Relaxed structures from a DFT study of these cases, among others:
- the reaction Hf(NMe2)* + F* + HNMe2(g) → Hf(NMe2)2* + HF(g) at a top Hf atom (originally bonded to 6 F) on HfF4(100)
- the etch reaction HfF4(s) + 2 HNMe2(g) → HfF2(NMe2)2(g) + 2 HF(g) of bulk HfF4 (C2/c)
- the reaction Hf(NMe2)* + F* + Ga(NMe2)3(g) → Hf(NMe2)2* + GaF(NMe2)2(g) at a top Hf atom (originally bonded to 6 F) on HfF4(100)
- the reaction Hf* + 4 F* + 2 Ga(NMe2)3(g) → Hf vacancy + HfF2(NMe2)2(g) + 2 GaF(NMe2)2(g) at a top Hf atom (originally bonded to 6 F) on HfF4(100)
- a top Hf atom (originally bonded to 6 F) carrying 1 NMe2 (the surface has 1 F fewer) on HfF4(100)
- a top Hf atom (originally bonded to 6 F) carrying 2 NMe2 (the surface has 2 F fewer) on HfF4(100)
- the reaction Hf* + 4 F* + 2 HNMe2(g) → Hf vacancy + HfF2(NMe2)2(g) + 2 HF(g) at a top Hf atom (originally bonded to 6 F) on HfF4(100)
- the reaction Hf(NMe2)2* + 2 F* → Hf vacancy + HfF2(NMe2)2(g) at a top Hf atom (originally bonded to 6 F) on HfF4(100)

They can include metastable forms and reference structures, such as a clean host or a free molecule. Learned potentials proposed many of the starting structures, and made any amorphous part.

A slab (C4F126H12Hf32N2), relaxed in r2SCAN+rVV10 with the first 54 atoms held:
176
Lattice="12.5099 0 0 -3.1301 12.1119 0 0 0 32.5" pbc="T T F"
F 6.862 3.337 6
F -0.847 4.198 6.009
F -0.958 9.393 6
F 3.844 10.254 6.009
F 12.185 1.041 6.611
F 3.534 3.062 6.595
F 4.365 7.097 6.611
F 8.224 9.118 6.595
F 9.27 5.714 6.898
F 1.45 11.769 6.898
F 7.005 0.626 7.086
F -0.815 6.682 7.086
F 9.272 3.13 7.294
F 1.452 9.186 7.294
Hf 7.364 2.529 7.61
Hf 10.753 4.718 7.566
Hf -0.456 8.585 7.61
Hf 2.933 10.774 7.566
F 1.586 2.205 8.095
F 6.276 8.261 8.095
F 4.196 5.037 8.199
F 8.885 11.093 8.199
F 5.468 2.561 8.308
F 10.158 8.617 8.308
F 11.482 2.902 8.389
F 3.661 8.958 8.389
Hf -0.117 1.059 8.47
Hf 3.429 3.119 8.461
Hf 4.573 7.115 8.47
Hf 8.118 9.175 8.461
F 7.421 4.031 8.985
F -0.319 5.206 9.028
F -0.399 10.087 8.985
F 4.371 11.262 9.028
F 1.973 4.347 9.243
F 6.662 10.404 9.243
F 10.512 0.708 9.254
F 3.602 1.217 9.28
F 8.157 1.512 9.276
F 6.129 6.044 9.302
F 2.691 6.764 9.254
F 8.292 7.274 9.28
F 0.337 7.568 9.277
F -1.691 12.1 9.302
F 9.638 5.04 9.384
F 1.818 11.096 9.384
F 0.243 1.979 10.409
F 4.248 3.604 10.396
Hf 7.881 5.522 10.368
Hf 1.084 5.927 10.354
F 4.932 8.034 10.41
F 8.938 9.661 10.396
Hf 0.06 11.578 10.368
Hf 5.774 11.983 10.354
F 7.159 0.314 11.422
F 8.655 3.893 11.426
F 0.611 4.201 11.448
F 6.284 4.603 11.422
F 2.776 5.405 11.424
F -0.647 6.353 11.444
F 0.854 9.968 11.448
F -1.531 10.653 11.412
F 7.466 11.459 11.427
F 4.669 0.387 11.508
F 2.286 0.919 11.515
F 9.434 1.512 11.511
F 9.35 6.444 11.514
F 6.973 6.975 11.52
F 1.629 7.579 11.493
F 5.298 10.259 11.456
Hf 0.915 2.278 12.338
F 2.782 3.082 12.344
Hf 4.382 4.427 12.314
Hf 5.606 8.325 12.336
F 7.475 9.134 12.35
Hf 9.079 10.48 12.306
F 0.005 0.388 12.36
F 4.687 6.449 12.361
F 5.172 2.575 12.744
F 11.425 2.564 12.713
F 3.608 8.629 12.723
F 9.868 8.627 12.717
F 10.356 4.747 13.012
Hf 5.957 0.711 13.12
F 7.554 2.067 13.133
Hf 9.426 2.883 13.099
Hf 10.648 6.767 13.138
F -0.256 8.096 13.103
Hf 1.606 8.914 13.109
F 2.516 10.806 13.1
F 0.889 3.648 13.932
F 8.076 4.242 13.921
F 5.672 4.778 13.942
F 5.604 9.67 13.939
F 0.233 10.252 13.937
F -2.137 10.817 13.921
F 4.479 11.847 13.939
F 4.024 0.538 13.981
F 9.752 0.98 14.001
F 1.653 1.245 14.015
F 3.186 4.845 13.996
F 8.758 6.587 14.027
F 1.895 6.969 13.964
F 6.323 7.274 14.034
F 7.871 10.908 13.995
F -0.306 5.787 14.097
F 10.145 3.234 15.011
F 2.28 9.18 15.03
F 6.059 1.427 15.071
Hf 1.466 5.272 15.113
Hf 7.144 5.672 15.093
F -1.746 7.636 15.055
Hf 6.133 11.343 15.054
Hf -0.658 11.731 15.062
F 0.716 0.093 16.071
F 2.244 3.58 16.101
F 6.77 3.817 16.076
F 4.5 10.502 16.132
F 1.129 11.204 16.091
F 8.36 0.775 16.17
F 8.864 5.153 16.191
F 0.566 6.88 16.199
F 6.856 9.737 16.179
F -1.076 10.001 16.171
F -0.107 4.44 16.277
F 5.555 6.025 16.303
F 7.692 7.282 16.349
F 2.868 5.963 16.408
F 7.543 12.09 16.36
F 2.949 1.074 16.468
Hf 6.913 1.981 16.974
Hf 10.466 4.092 16.961
Hf -0.904 8.09 16.964
Hf 2.656 10.107 16.964
F 11.372 2.26 17.057
F 3.551 8.294 17.088
F 4.889 2.593 17.188
F 10.832 6.167 17.201
F 9.593 8.676 17.202
F 6.161 0.078 17.29
F 8.775 2.897 17.314
F 0.917 9.026 17.347
Hf 2.962 2.603 17.819
Hf 7.664 8.71 17.804
Hf 12.087 0.427 17.859
F 1.064 1.999 18.133
H 7.408 5.796 18.12
Hf 4.239 6.434 18.108
F 5.818 8.002 18.156
F 7.981 10.633 18.31
F 3.074 4.5 18.399
F -2.092 11.538 18.571
H 1.499 6.78 18.697
F 10.585 4.139 18.833
F -0.973 8.063 18.843
F 2.821 10.146 18.842
F 6.862 2.043 18.854
C 7.064 5.336 19.047
H 7.445 4.309 19.065
N 5.618 5.368 19.154
F 11.187 0.978 19.418
F 3.468 1.824 19.452
F 8.163 8.16 19.532
N 3.309 7.088 19.728
C 1.86 7.153 19.665
H 1.488 8.175 19.784
H 7.542 5.863 19.881
H 5.505 3.59 20.302
C 5.238 4.65 20.373
H 1.403 6.523 20.438
H 4.169 4.726 20.562
H 4.922 7.493 20.997
C 3.835 7.581 20.984
H 3.57 8.635 21.124
H 5.765 5.064 21.243
H 3.431 7.014 21.832

A slab (C4F126H12Hf32N2), relaxed in r2SCAN+rVV10 with the first 54 atoms held:
176
Lattice="12.5099 0 0 -3.1301 12.1119 0 0 0 32.5" pbc="T T F"
F 6.862 3.337 6
F -0.847 4.198 6.009
F -0.958 9.393 6
F 3.844 10.254 6.009
F 12.185 1.041 6.611
F 3.534 3.062 6.595
F 4.365 7.097 6.611
F 8.224 9.118 6.595
F 9.27 5.714 6.898
F 1.45 11.769 6.898
F 7.005 0.626 7.086
F -0.815 6.682 7.086
F 9.272 3.13 7.294
F 1.452 9.186 7.294
Hf 7.364 2.529 7.61
Hf 10.753 4.718 7.566
Hf -0.456 8.585 7.61
Hf 2.933 10.774 7.566
F 1.586 2.205 8.095
F 6.276 8.261 8.095
F 4.196 5.037 8.199
F 8.885 11.093 8.199
F 5.468 2.561 8.308
F 10.158 8.617 8.308
F 11.482 2.902 8.389
F 3.661 8.958 8.389
Hf -0.117 1.059 8.47
Hf 3.429 3.119 8.461
Hf 4.573 7.115 8.47
Hf 8.118 9.175 8.461
F 7.421 4.031 8.985
F -0.319 5.206 9.028
F -0.399 10.087 8.985
F 4.371 11.262 9.028
F 1.973 4.347 9.243
F 6.662 10.404 9.243
F 10.512 0.708 9.254
F 3.602 1.217 9.28
F 8.157 1.512 9.276
F 6.129 6.044 9.302
F 2.691 6.764 9.254
F 8.292 7.274 9.28
F 0.337 7.568 9.277
F -1.691 12.1 9.302
F 9.638 5.04 9.384
F 1.818 11.096 9.384
F 0.243 1.979 10.409
F 4.248 3.604 10.396
Hf 7.881 5.522 10.368
Hf 1.084 5.927 10.354
F 4.932 8.034 10.41
F 8.938 9.661 10.396
Hf 0.06 11.578 10.368
Hf 5.774 11.983 10.354
F 7.153 0.309 11.407
F 6.284 4.602 11.418
F 2.781 5.402 11.412
F -0.667 6.354 11.408
F -1.534 10.653 11.406
F 7.47 11.458 11.412
F 4.671 0.392 11.498
F 2.29 0.922 11.519
F 9.431 1.507 11.527
F 8.656 3.909 11.461
F 0.612 4.204 11.452
F 9.346 6.449 11.508
F 6.977 6.979 11.52
F 1.623 7.574 11.513
F 0.844 9.986 11.487
F 5.301 10.26 11.456
F 0.006 0.39 12.345
Hf 0.913 2.277 12.336
Hf 4.382 4.427 12.314
F 4.69 6.448 12.349
Hf 5.605 8.326 12.334
Hf 9.076 10.485 12.305
F 2.783 3.083 12.362
F 7.471 9.143 12.364
F 5.165 2.57 12.75
F 11.421 2.572 12.71
F 3.605 8.635 12.71
F 9.849 8.628 12.727
Hf 5.966 0.705 13.106
F 7.551 2.068 13.11
Hf 9.429 2.874 13.13
F 10.335 4.755 13.057
Hf 10.65 6.771 13.109
F -0.27 8.125 13.055
Hf 1.613 8.917 13.137
F 2.506 10.807 13.108
F 0.894 3.624 13.935
F 5.685 4.769 13.934
F 5.598 9.652 13.944
F -2.103 10.813 13.911
F 4.501 11.82 13.906
F 4.001 0.503 13.963
F 9.742 0.998 14.042
F 1.609 1.227 14.026
F 8.087 4.198 14.016
F 3.169 4.915 13.963
F -0.234 5.788 13.959
F 8.726 6.582 14.028
F 1.9 7.04 14.012
F 6.296 7.267 14.039
F 7.873 10.977 13.966
F 0.274 10.188 14.087
F 6.079 1.384 15.038
F 10.193 3.234 15.044
F -1.721 7.558 15.014
Hf 1.435 5.28 15.091
Hf 7.136 5.689 15.103
F 2.408 9.228 15.07
Hf 6.13 11.312 15.073
Hf -0.667 11.747 15.079
F 2.33 3.675 16.046
F 7.057 9.74 16.049
F 0.671 0.001 16.116
F 8.307 0.75 16.14
F 6.735 3.865 16.148
F -0.157 4.442 16.181
F 8.862 5.209 16.239
F 0.481 6.852 16.16
F -1.094 10.038 16.246
F 4.53 10.446 16.157
F 1.125 11.304 16.181
F 5.43 5.979 16.251
F 10.58 0.046 16.445
F 2.808 1.161 16.402
F 2.784 6.113 16.396
F 7.475 7.234 16.442
Hf 6.889 1.993 16.969
Hf 10.458 4.128 16.975
Hf -0.964 8.091 16.958
F 9.543 8.472 17.043
Hf 2.644 10.183 16.977
F 4.874 2.313 17.056
F 11.511 2.315 17.148
F 8.808 2.879 17.24
F 0.957 8.994 17.226
F 10.862 6.145 17.31
F 3.656 8.346 17.341
F 6.247 0.059 17.382
Hf 12.027 0.466 17.815
Hf 2.931 2.677 17.847
Hf 4.175 6.475 17.934
Hf 7.577 8.74 17.895
F 4.14 4.42 18.011
F 8.831 10.618 18.126
H 7.137 5.528 18.231
F 1.283 1.258 18.354
F 1.575 3.848 18.52
F 6.284 10.041 18.459
F 6.844 2.286 18.827
N 6.058 7.283 18.829
F -0.939 8.219 18.832
F 10.498 4.084 18.851
F 2.635 10.167 18.864
C 6.756 6 19.137
H 1.844 7.991 19.165
F 11.126 0.778 19.433
F 3.639 2.02 19.468
F 8.551 8.302 19.466
H 6.092 5.281 19.64
N 3.105 6.344 19.606
H 7.597 6.172 19.813
C 2.007 7.247 19.938
H 4.987 8.722 19.988
H 1.081 6.676 20.066
C 5.697 7.912 20.143
H 4.043 4.626 20.426
C 3.239 5.33 20.643
H 6.587 8.312 20.633
H 2.311 4.76 20.744
H 5.25 7.169 20.805
H 2.211 7.784 20.873
H 3.453 5.803 21.609

A slab (C4F126H12Hf32N2), relaxed in r2SCAN+rVV10 with the first 54 atoms held:
176
Lattice="12.5099 0 0 -3.1301 12.1119 0 0 0 32.5" pbc="T T F"
F 6.862 3.337 6
F -0.847 4.198 6.009
F -0.958 9.393 6
F 3.844 10.254 6.009
F 12.185 1.041 6.611
F 3.534 3.062 6.595
F 4.365 7.097 6.611
F 8.224 9.118 6.595
F 9.27 5.714 6.898
F 1.45 11.769 6.898
F 7.005 0.626 7.086
F -0.815 6.682 7.086
F 9.272 3.13 7.294
F 1.452 9.186 7.294
Hf 7.364 2.529 7.61
Hf 10.753 4.718 7.566
Hf -0.456 8.585 7.61
Hf 2.933 10.774 7.566
F 1.586 2.205 8.095
F 6.276 8.261 8.095
F 4.196 5.037 8.199
F 8.885 11.093 8.199
F 5.468 2.561 8.308
F 10.158 8.617 8.308
F 11.482 2.902 8.389
F 3.661 8.958 8.389
Hf -0.117 1.059 8.47
Hf 3.429 3.119 8.461
Hf 4.573 7.115 8.47
Hf 8.118 9.175 8.461
F 7.421 4.031 8.985
F -0.319 5.206 9.028
F -0.399 10.087 8.985
F 4.371 11.262 9.028
F 1.973 4.347 9.243
F 6.662 10.404 9.243
F 10.512 0.708 9.254
F 3.602 1.217 9.28
F 8.157 1.512 9.276
F 6.129 6.044 9.302
F 2.691 6.764 9.254
F 8.292 7.274 9.28
F 0.337 7.568 9.277
F -1.691 12.1 9.302
F 9.638 5.04 9.384
F 1.818 11.096 9.384
F 0.243 1.979 10.409
F 4.248 3.604 10.396
Hf 7.881 5.522 10.368
Hf 1.084 5.927 10.354
F 4.932 8.034 10.41
F 8.938 9.661 10.396
Hf 0.06 11.578 10.368
Hf 5.774 11.983 10.354
F 7.158 0.317 11.42
F 8.654 3.897 11.439
F 6.28 4.604 11.415
F 2.765 5.395 11.438
F -0.651 6.352 11.428
F 0.853 9.966 11.448
F 5.304 10.263 11.449
F -1.526 10.656 11.424
F 7.479 11.46 11.4
F 4.674 0.39 11.495
F 2.291 0.922 11.524
F 9.426 1.505 11.535
F 0.605 4.195 11.454
F 9.348 6.447 11.513
F 6.976 6.981 11.517
F 1.636 7.572 11.494
F 0.015 0.391 12.346
Hf 0.91 2.28 12.341
Hf 4.381 4.428 12.322
F 4.678 6.447 12.348
Hf 5.608 8.324 12.328
Hf 9.078 10.484 12.302
F 2.779 3.08 12.363
F 7.48 9.139 12.371
F 5.164 2.57 12.74
F 11.421 2.559 12.739
F 3.608 8.631 12.699
F 9.88 8.638 12.722
F 10.357 4.75 13.022
Hf 5.959 0.712 13.108
F 7.541 2.083 13.138
Hf 9.416 2.895 13.122
Hf 10.647 6.767 13.132
F -0.247 8.089 13.087
Hf 1.616 8.903 13.105
F 2.508 10.807 13.09
F 4.013 0.523 13.947
F 5.683 4.773 13.921
F 5.581 9.68 13.914
F 0.227 10.227 13.939
F 7.854 11.009 13.929
F 4.469 11.847 13.936
F 9.726 1.017 14.045
F 1.624 1.222 14.046
F 0.894 3.629 13.952
F 8.091 4.259 13.957
F 3.182 4.832 14.033
F -0.269 5.777 14.042
F 8.748 6.609 14.027
F 1.913 6.975 13.989
F 6.29 7.28 14.025
F -2.155 10.829 13.954
F 10.146 3.263 15.05
F -1.716 7.58 15.041
F 2.317 9.194 15.012
Hf 6.122 11.325 15.043
Hf -0.625 11.713 15.04
F 6.039 1.424 15.066
Hf 1.449 5.273 15.127
Hf 7.118 5.711 15.119
F 7.078 9.755 15.962
F 6.803 3.815 16.075
F 4.556 10.471 16.144
F 1.14 11.188 16.08
F 0.81 0.058 16.221
F 8.351 0.774 16.159
F 2.144 3.544 16.169
F -0.176 4.444 16.248
F 8.859 5.231 16.227
F 5.451 5.931 16.249
F 0.523 6.853 16.197
F -1.088 10.008 16.188
F 10.63 0.023 16.403
F 3.011 1.096 16.4
F 7.52 7.289 16.377
F 2.819 5.927 16.479
Hf 6.923 1.976 16.96
Hf 10.422 4.16 16.978
Hf -0.953 8.097 16.975
Hf 2.678 10.082 16.966
F 11.37 2.295 17.107
F 3.589 8.293 17.072
F 9.542 8.495 17.085
F 4.901 2.63 17.164
F 6.172 0.064 17.271
F 8.781 2.903 17.32
F 10.854 6.166 17.325
F 0.926 8.998 17.294
Hf 12.022 0.504 17.771
Hf 3.014 2.575 17.808
Hf 7.587 8.868 17.832
H 7.355 5.707 18.146
Hf 4.266 6.422 18.113
F 8.969 10.651 18.08
F 1.161 1.703 18.209
F 5.842 7.821 18.181
F 6.491 10.345 18.404
F 3.018 4.421 18.456
F 6.847 2.041 18.838
H 1.344 6.624 18.792
F -1.02 8.256 18.848
F 2.736 10.134 18.845
F 10.588 4.085 18.851
C 7.016 5.306 19.101
H 7.442 4.303 19.22
N 5.565 5.272 19.179
F 3.529 1.695 19.391
F 11.371 0.781 19.505
F 8.251 8.248 19.486
N 3.207 7.043 19.674
C 1.759 7.06 19.708
H 1.366 8.078 19.803
H 7.448 5.933 19.891
H 5.479 3.539 20.393
C 5.184 4.594 20.417
H 4.11 4.653 20.585
H 1.378 6.468 20.551
H 4.882 7.572 20.828
C 3.792 7.605 20.879
H 3.489 8.651 21.002
H 5.686 5.055 21.278
H 3.474 7.047 21.769

A slab (C4F126H12Hf32N2), relaxed in r2SCAN+rVV10 with the first 54 atoms held:
176
Lattice="12.5099 0 0 -3.1301 12.1119 0 0 0 32.5" pbc="T T F"
F 6.862 3.337 6
F -0.847 4.198 6.009
F -0.958 9.393 6
F 3.844 10.254 6.009
F 12.185 1.041 6.611
F 3.534 3.062 6.595
F 4.365 7.097 6.611
F 8.224 9.118 6.595
F 9.27 5.714 6.898
F 1.45 11.769 6.898
F 7.005 0.626 7.086
F -0.815 6.682 7.086
F 9.272 3.13 7.294
F 1.452 9.186 7.294
Hf 7.364 2.529 7.61
Hf 10.753 4.718 7.566
Hf -0.456 8.585 7.61
Hf 2.933 10.774 7.566
F 1.586 2.205 8.095
F 6.276 8.261 8.095
F 4.196 5.037 8.199
F 8.885 11.093 8.199
F 5.468 2.561 8.308
F 10.158 8.617 8.308
F 11.482 2.902 8.389
F 3.661 8.958 8.389
Hf -0.117 1.059 8.47
Hf 3.429 3.119 8.461
Hf 4.573 7.115 8.47
Hf 8.118 9.175 8.461
F 7.421 4.031 8.985
F -0.319 5.206 9.028
F -0.399 10.087 8.985
F 4.371 11.262 9.028
F 1.973 4.347 9.243
F 6.662 10.404 9.243
F 10.512 0.708 9.254
F 3.602 1.217 9.28
F 8.157 1.512 9.276
F 6.129 6.044 9.302
F 2.691 6.764 9.254
F 8.292 7.274 9.28
F 0.337 7.568 9.277
F -1.691 12.1 9.302
F 9.638 5.04 9.384
F 1.818 11.096 9.384
F 0.243 1.979 10.409
F 4.248 3.604 10.396
Hf 7.881 5.522 10.368
Hf 1.084 5.927 10.354
F 4.932 8.034 10.41
F 8.938 9.661 10.396
Hf 0.06 11.578 10.368
Hf 5.774 11.983 10.354
F 7.154 0.309 11.408
F 6.284 4.602 11.418
F 2.781 5.402 11.412
F -0.667 6.353 11.409
F -1.534 10.653 11.406
F 7.47 11.458 11.411
F 4.672 0.392 11.497
F 2.29 0.922 11.518
F 9.431 1.507 11.527
F 8.657 3.909 11.46
F 0.612 4.203 11.452
F 9.345 6.449 11.509
F 6.977 6.98 11.521
F 1.623 7.574 11.512
F 0.843 9.986 11.487
F 5.3 10.26 11.456
F 0.006 0.39 12.344
Hf 0.913 2.277 12.336
Hf 4.382 4.427 12.314
F 4.69 6.448 12.349
Hf 5.605 8.326 12.333
Hf 9.076 10.485 12.304
F 2.783 3.083 12.363
F 7.471 9.143 12.363
F 11.421 2.572 12.711
F 3.605 8.635 12.71
F 9.848 8.628 12.727
F 5.165 2.57 12.75
Hf 5.966 0.704 13.105
F 7.551 2.069 13.112
Hf 9.429 2.874 13.13
F 10.335 4.756 13.056
Hf 10.651 6.772 13.109
F -0.27 8.125 13.052
Hf 1.613 8.916 13.137
F 2.506 10.807 13.108
F 0.893 3.624 13.935
F 5.684 4.77 13.935
F 5.598 9.653 13.944
F -2.103 10.812 13.911
F 4.501 11.82 13.906
F 4 0.501 13.962
F 9.743 0.998 14.042
F 1.609 1.227 14.025
F 8.087 4.202 14.013
F 3.168 4.915 13.963
F -0.234 5.789 13.961
F 8.727 6.583 14.031
F 1.898 7.041 14.013
F 6.296 7.267 14.04
F 7.874 10.978 13.965
F 0.275 10.184 14.09
F 6.077 1.383 15.037
F 10.19 3.234 15.045
F -1.718 7.561 15.014
Hf 1.434 5.279 15.092
Hf 7.136 5.689 15.104
F 2.41 9.228 15.07
Hf 6.131 11.313 15.073
Hf -0.667 11.746 15.079
F 2.329 3.675 16.046
F 7.06 9.74 16.045
F 0.67 0.003 16.114
F 8.307 0.751 16.138
F 6.735 3.864 16.144
F -0.158 4.44 16.182
F 8.86 5.208 16.24
F 0.482 6.85 16.163
F 4.532 10.444 16.159
F 1.126 11.303 16.18
F 5.432 5.977 16.254
F -1.093 10.04 16.25
F 10.579 0.045 16.448
F 2.809 1.16 16.399
F 2.786 6.113 16.395
F 7.475 7.235 16.444
Hf 6.889 1.993 16.968
Hf 10.456 4.129 16.977
Hf -0.962 8.091 16.959
F 9.546 8.47 17.045
Hf 2.645 10.183 16.976
F 4.874 2.313 17.054
F 11.507 2.316 17.153
F 8.807 2.879 17.242
F 0.959 8.993 17.229
F 10.862 6.145 17.308
F 3.653 8.345 17.345
F 6.248 0.06 17.379
Hf 12.028 0.466 17.815
Hf 2.931 2.675 17.846
Hf 4.175 6.474 17.934
Hf 7.58 8.745 17.893
F 4.137 4.418 18.007
F 8.839 10.617 18.125
H 7.129 5.539 18.241
F 1.286 1.255 18.351
F 1.575 3.844 18.521
F 6.294 10.056 18.454
F 6.841 2.287 18.826
N 6.051 7.3 18.825
F -0.935 8.212 18.834
F 10.49 4.088 18.853
F 2.638 10.175 18.863
C 6.737 6.014 19.142
H 1.892 8.025 19.208
F 11.141 0.779 19.44
F 3.64 2.016 19.466
F 8.547 8.303 19.467
H 6.062 5.299 19.637
N 3.116 6.34 19.612
H 7.57 6.18 19.829
C 2.055 7.275 19.976
H 4.982 8.749 19.971
H 1.115 6.732 20.127
C 5.684 7.934 20.135
H 4.016 4.588 20.405
C 3.24 5.317 20.641
H 6.574 8.327 20.631
H 2.296 4.777 20.762
H 5.225 7.196 20.794
H 2.3 7.802 20.905
H 3.491 5.779 21.605

A molecule (C4F2H12HfN2), relaxed in r2SCAN+rVV10:
21
C4F2H12HfN2
Hf -0.179 1.314 0.033
F -1.122 2.317 1.362
F 0.705 2.437 -1.248
N -1.398 0.014 -0.877
C -0.906 -0.589 -2.105
C -2.734 -0.421 -0.531
H -1.547 -0.345 -2.962
H -0.854 -1.682 -2.021
H 0.103 -0.23 -2.338
H -3.453 -0.177 -1.324
H -3.069 0.063 0.388
H -2.772 -1.508 -0.375
N 1.24 0.206 0.923
C 2.289 0.99 1.552
C 1.449 -1.217 1.059
H 2.105 2.065 1.43
H 3.273 0.782 1.11
H 2.351 0.794 2.631
H 1.476 -1.519 2.115
H 2.401 -1.529 0.605
H 0.643 -1.766 0.571
